Relaxed crystal structures

Sr3Ca3Mn4O14 (Cm), relaxed in r2SCAN:
{"group": "Cm", "cell": {"a": 5.293, "b": 19.767, "c": 5.287, "beta": 89.96}, "sites": [["Sr", "2a", 0.748, 0, 0.02], ["Ca", "2a", 0.2475, 0, 0.5262], ["Ca", "4b", 0.7414, 0.1834, 1.0076], ["Sr", "4b", 0.2478, 0.1858, 0.5127], ["Mn", "4b", 0.2476, 0.0977, 0.0165], ["Mn", "4b", 0.7484, 0.097, 0.5154], ["O", "2a", 0.2329, 0, 1.0167], ["O", "2a", 0.7736, 0, 0.513], ["O", "4b", 0.2668, 0.1952, 0.0146], ["O", "4b", 0.738, 0.1918, 0.5208], ["O", "4b", 0.4744, 0.0915, 0.289], ["O", "4b", 0.5176, 0.0943, 0.7865], ["O", "4b", 0.0175, 0.0976, 0.7472], ["O", "4b", 0.9733, 0.1025, 0.2408]]}

SrCaFe2O5 (Pmc21), relaxed in r2SCAN:
{"group": "Pmc2_1", "cell": {"a": 15.136, "b": 5.632, "c": 5.46}, "sites": [["Ca", "4c", 0.1395, 0.7779, 0.481], ["Sr", "4c", 0.3558, 0.7365, 0.4989], ["Fe", "4c", 0.2386, 0.7486, -0.0069], ["Fe", "2a", 0, 0.677, 0.9367], ["Fe", "2b", 0.5, 0.8119, 0.0331], ["O", "4c", 0.2512, 0.9997, 0.2454], ["O", "4c", 0.2283, 0.5018, 0.7424], ["O", "4c", 0.1054, 0.8176, 0.0164], ["O", "4c", 0.3867, 0.6969, 0.9826], ["O", "2a", 0, 0.6263, 0.591], ["O", "2b", 0.5, 0.894, 0.3671]]}

SrCaMn2Ge2 (P4mm), relaxed in r2SCAN:
{"group": "P4mm", "cell": {"a": 4.315, "c": 7.349}, "sites": [["Mn", "2c", 0.5, 0, 0], ["Ge", "1a", 0, 0, 0.209], ["Ge", "1b", 0.5, 0.5, 0.7929], ["Ca", "1b", 0.5, 0.5, 0.3172], ["Sr", "1a", 0, 0, 0.6579]]}

SrCaMnN3 (Cc), relaxed in r2SCAN:
{"group": "Cc", "cell": {"a": 11.042, "b": 6.021, "c": 5.501, "beta": 91.02}, "sites": [["Sr", "4a", 0.17, 0.2667, 0], ["Ca", "4a", 0.8711, 0.2665, 0.0166], ["Mn", "4a", 0.0151, 0.1845, 0.4986], ["N", "4a", 0.1608, 0.3022, 0.4941], ["N", "4a", 0.8918, 0.3533, 0.4619], ["N", "4a", 1.0012, 0.024, 0.7685]]}

SrCaMnSb2 (Pna21), relaxed in r2SCAN:
{"group": "Pna2_1", "cell": {"a": 8.146, "b": 9.574, "c": 7.838}, "sites": [["Mn", "4a", 0.0723, 0.1199, 0.96], ["Sb", "4a", 0.0687, 0.1128, 0.3246], ["Sb", "4a", 0.0978, 0.638, 0.3841], ["Ca", "4a", 0.719, 0.0992, 0.1263], ["Sr", "4a", 0.7777, 0.6504, 0.1108]]}

SrCaCo2O5 (Pmc21), relaxed in r2SCAN:
{"group": "Pmc2_1", "cell": {"a": 15.63, "b": 5.425, "c": 5.289}, "sites": [["Ca", "4c", 0.1369, 0.7706, 0.483], ["Sr", "4c", 0.3566, 0.7414, 0.4918], ["Co", "4c", 0.2384, 0.7492, 0.9903], ["Co", "2a", 0, 0.6873, 0.9445], ["Co", "2b", 0.5, 0.8103, 0.0275], ["O", "4c", 0.2459, 0.0084, 0.2448], ["O", "4c", 0.233, 0.493, 0.7355], ["O", "4c", 0.1055, 0.8011, 0.01], ["O", "4c", 0.3889, 0.7191, 0.9806], ["O", "2a", 0, 0.644, 0.5778], ["O", "2b", 0.5, 0.8636, 0.3872]]}

SrCaMnSb2 (Cc), relaxed in r2SCAN:
{"group": "Cc", "cell": {"a": 9.658, "b": 9.668, "c": 8.212, "beta": 126.78}, "sites": [["Mn", "4a", 0.99, 0.8727, 0], ["Sb", "4a", 0.8831, 0.903, 0.2406], ["Sb", "4a", 0.3483, 0.8581, 0.2585], ["Sr", "4a", 0.6503, 0.6605, 0.2498], ["Ca", "4a", 0.5836, 0.0927, 0.2487]]}

SrCaMnP2 (Cc), relaxed in r2SCAN:
{"group": "Cc", "cell": {"a": 8.875, "b": 9.029, "c": 7.401, "beta": 126.68}, "sites": [["Mn", "4a", 0.99, 0.8684, 0], ["P", "4a", 0.8833, 0.9137, 0.2349], ["P", "4a", 0.3424, 0.853, 0.2553], ["Sr", "4a", 0.6578, 0.6639, 0.2407], ["Ca", "4a", 0.5815, 0.0769, 0.2418]]}

SrCaMnSb2 (Cc), relaxed in HSE06:
{"group": "Cc", "cell": {"a": 9.724, "b": 9.734, "c": 8.237, "beta": 126.91}, "sites": [["Mn", "4a", 0.99, 0.8726, 0], ["Sb", "4a", 0.8816, 0.9017, 0.2406], ["Sb", "4a", 0.3495, 0.8596, 0.2585], ["Sr", "4a", 0.6513, 0.6614, 0.2497], ["Ca", "4a", 0.581, 0.0901, 0.2488]]}
